Relaxed point defects in Ca2ThMg2Ge3O12 (I41/acd)

Each is one defect in a periodic cell, named by the atoms that it adds and removes. Nearby atoms may have rearranged, and its site needn't be the most stable one. Unless it was free, the lattice is the bulk crystal's, which may come from another functional.

One O vacancy (Ca8Ge12Mg8O47Th4, charge +2), loosely relaxed in r2SCAN:
79
Lattice="6.2017 6.2017 -6.2798 6.2017 6.2017 6.2798 6.2017 -6.2017 -6.2798" pbc="T T T"
O 12.731 0.772 -10.55
Ca 10.778 -0.141 -9.5
O 8.832 -1.244 -8.737
O 11.039 2.41 -8.491
Ge 12.509 3.159 -7.74
O 8.545 2.779 -7.553
O 10.413 0.303 -6.907
Ge 9.953 1.959 -6.903
O 6.82 -1.887 -6.648
O 13.062 1.901 -6.627
O 11.864 4.355 -6.628
Ca 9.315 -1.571 -6.317
Ge 15.528 4.633 -6.267
Ca 9.236 4.787 -6.219
Mg 12.4 6.241 -6.223
O 6.823 4.286 -5.879
O 16.726 5.74 -5.595
O 10.489 6.678 -5.58
O 10.159 2.743 -5.314
O 8.537 -3.493 -5.111
O 14.82 3.492 -5.072
Th 6.192 -3.105 -4.712
Ge 6.243 3.063 -4.728
Th 12.479 3.145 -4.651
O 5.899 -0.66 -4.362
O 12.021 0.725 -4.341
O 12.801 5.534 -4.29
O 9.664 -1.148 -3.891
O 8.795 4.981 -3.816
O 15.086 7.416 -3.756
O 7.433 2.365 -3.611
O 5.057 3.697 -3.561
O 11.197 8.66 -3.553
Mg 9.295 -3.103 -3.171
Ge 4.689 0.018 -3.166
Ge 10.839 0.012 -3.195
Mg 9.306 3.086 -3.151
Ca 10.758 6.216 -3.16
Mg 3.125 3.069 -3.137
Ge 7.715 6.209 -3.119
Ge 13.96 6.213 -3.096
Ca 7.816 -0.041 -2.921
O 7.343 -2.481 -2.752
O 13.605 2.456 -2.68
O 11.22 3.743 -2.726
O 3.612 -1.214 -2.507
O 9.765 1.219 -2.475
O 8.812 7.428 -2.472
O 5.807 0.717 -1.932
O 6.574 5.476 -1.936
O 12.821 6.891 -1.87
Th 6.22 3.075 -1.573
Ge 12.403 3.113 -1.557
Th 12.37 9.316 -1.584
O 3.812 2.693 -1.194
O 8.58 3.445 -1.196
O 9.989 9.681 -1.199
O 1.863 0.456 -0.673
O 10.407 5.714 -0.739
O 8.105 -0.47 -0.647
O 11.772 1.942 -0.383
Mg 12.167 6.136 -0.067
Mg 12.38 0.003 -0.023
Ca 9.31 1.471 0.014
Ge 3.081 1.552 -0.01
Ge 9.247 4.609 -0.005
Mg 6.205 6.157 0.036
Ca 9.265 7.669 -0.001
O 6.862 1.923 0.421
O 5.517 4.258 0.388
O 11.831 8.067 0.391
O 8.068 5.704 0.7
O 10.039 3.497 1.198
Ge 6.172 3.095 1.558
O 9.778 7.406 2.429
O 7.341 3.767 2.708
Mg 9.223 3.173 3.056
Ca 7.816 6.2 3.144
O 5.755 5.48 4.302

One O vacancy (Ca8Ge12Mg8O47Th4), loosely relaxed in r2SCAN:
79
Lattice="6.2017 6.2017 -6.2798 6.2017 6.2017 6.2798 6.2017 -6.2017 -6.2798" pbc="T T T"
O 12.793 0.724 -10.613
Ca 10.776 0.029 -9.384
Mg 9.31 3.1 -9.404
O 11.232 2.457 -9.03
O 8.846 -1.222 -8.755
Ge 12.39 3.093 -7.845
O 8.583 2.759 -7.486
O 10.471 0.475 -6.945
O 6.868 -1.871 -6.682
O 13.041 1.91 -6.695
O 11.773 4.297 -6.7
Ca 9.352 -1.497 -6.327
Mg 12.357 0.012 -6.287
Ge 15.519 4.64 -6.266
Ca 9.323 4.677 -6.291
Mg 12.397 6.204 -6.257
Ge 9.127 1.47 -6.171
O 6.836 4.286 -5.858
O 16.72 5.753 -5.598
O 10.51 6.661 -5.594
O 8.596 -3.487 -5.105
O 10.053 2.742 -5.088
O 14.79 3.487 -5.095
Th 6.225 -3.097 -4.7
Ge 6.218 3.082 -4.711
Th 12.351 3.085 -4.723
O 5.902 -0.65 -4.359
O 12.024 0.704 -4.328
O 12.783 5.491 -4.325
O 9.714 -1.167 -3.858
O 8.827 4.984 -3.804
O 15.029 7.413 -3.815
O 7.393 2.411 -3.553
O 5.033 3.727 -3.554
O 11.232 8.673 -3.546
Ge 4.693 0.017 -3.17
Ge 10.86 0.001 -3.153
Mg 9.315 3.092 -3.152
Ca 10.77 6.206 -3.161
Ge 7.735 6.204 -3.142
Ge 13.943 6.192 -3.139
Ca 7.827 -0.045 -2.963
O 7.386 -2.453 -2.714
O 13.592 2.462 -2.733
O 11.229 3.759 -2.705
O 3.61 -1.205 -2.507
O 8.834 7.423 -2.479
O 9.775 1.204 -2.439
O 6.584 5.49 -1.951
O 5.812 0.714 -1.936
O 12.796 6.885 -1.926
Th 6.208 3.101 -1.575
Ge 12.433 3.126 -1.566
Th 12.467 9.302 -1.575
O 3.812 2.703 -1.2
O 8.58 3.474 -1.191
O 10.022 9.703 -1.193
O 1.898 0.443 -0.689
O 10.454 5.742 -0.703
O 8.099 -0.452 -0.648
O 11.801 1.944 -0.397
Mg 12.269 6.172 -0.055
Mg 0.005 -0.001 -0.001
Ge 3.101 1.544 -0.009
Ca 9.316 1.488 0.026
Ge 9.268 4.636 0.001
Ca 9.262 7.694 -0.029
O 6.845 1.92 0.404
O 5.541 4.277 0.399
O 11.806 8.093 0.397
O 8.064 5.74 0.668
O 10.033 3.512 1.186
Ge 6.206 3.106 1.563
O 9.785 7.413 2.429
O 7.399 3.759 2.703
Mg 3.112 3.106 3.135
Ca 7.836 6.197 3.131
Mg 9.305 9.298 3.115
O 5.806 5.48 4.316

One O vacancy (Ca8Ge12Mg8O47Th4, charge +1, atomic moments summing to 0.7 μB), loosely relaxed in r2SCAN:
79
Lattice="6.2017 6.2017 -6.2798 6.2017 6.2017 6.2798 6.2017 -6.2017 -6.2798" pbc="T T T"
O 12.79 0.715 -10.624
Ca 10.783 -0.01 -9.462
O 11.221 2.44 -9.013
O 8.855 -1.224 -8.752
Ge 12.382 3.095 -7.839
O 8.613 2.763 -7.491
O 10.444 0.445 -6.925
O 6.859 -1.864 -6.682
O 13.018 1.907 -6.685
O 11.757 4.288 -6.683
Ca 9.345 -1.556 -6.337
Mg 12.382 -0.006 -6.268
Ge 9.294 1.62 -6.269
Ge 15.517 4.639 -6.267
Ca 9.308 4.736 -6.282
Mg 12.385 6.206 -6.25
O 6.839 4.278 -5.884
O 16.724 5.744 -5.605
O 10.5 6.666 -5.587
O 8.586 -3.487 -5.113
O 10.036 2.754 -5.078
O 14.797 3.483 -5.093
Th 6.214 -3.107 -4.696
Ge 6.229 3.077 -4.728
Th 12.412 3.111 -4.707
O 5.902 -0.649 -4.368
O 12.004 0.725 -4.338
O 12.785 5.498 -4.313
O 9.68 -1.137 -3.895
O 8.812 4.98 -3.802
O 15.038 7.41 -3.812
O 7.406 2.377 -3.591
O 5.045 3.719 -3.57
O 11.214 8.679 -3.554
Mg 9.294 -3.095 -3.158
Ge 4.688 0.014 -3.178
Ge 10.84 0.015 -3.169
Ca 10.756 6.209 -3.168
Mg 9.307 3.095 -3.128
Ge 7.723 6.204 -3.138
Ge 13.95 6.195 -3.129
Ca 7.808 -0.065 -2.916
O 7.375 -2.452 -2.708
O 13.601 2.466 -2.724
O 11.231 3.75 -2.715
O 3.604 -1.209 -2.513
O 8.818 7.428 -2.482
O 9.757 1.205 -2.437
O 5.798 0.71 -1.934
O 6.562 5.497 -1.947
O 12.82 6.892 -1.901
Th 6.209 3.092 -1.578
Ge 12.428 3.124 -1.564
Th 12.407 9.321 -1.59
O 3.815 2.695 -1.206
O 8.563 3.467 -1.195
O 10.011 9.7 -1.199
O 1.893 0.446 -0.699
O 10.412 5.736 -0.732
O 8.086 -0.463 -0.63
O 11.797 1.943 -0.4
Mg 12.193 6.141 -0.074
Ge 3.094 1.545 -0.013
Ca 9.309 1.483 0.022
Ge 9.247 4.627 -0.002
Ca 9.239 7.684 -0.04
O 6.84 1.915 0.403
O 5.536 4.275 0.396
O 11.836 8.076 0.382
O 8.055 5.73 0.683
O 10.028 3.511 1.176
Ge 6.2 3.101 1.556
O 9.785 7.41 2.416
O 7.388 3.741 2.713
Mg 9.311 3.107 3.119
Ca 7.829 6.196 3.128
Mg 9.318 9.288 3.117
O 5.781 5.479 4.296
Mg 6.204 6.205 6.265
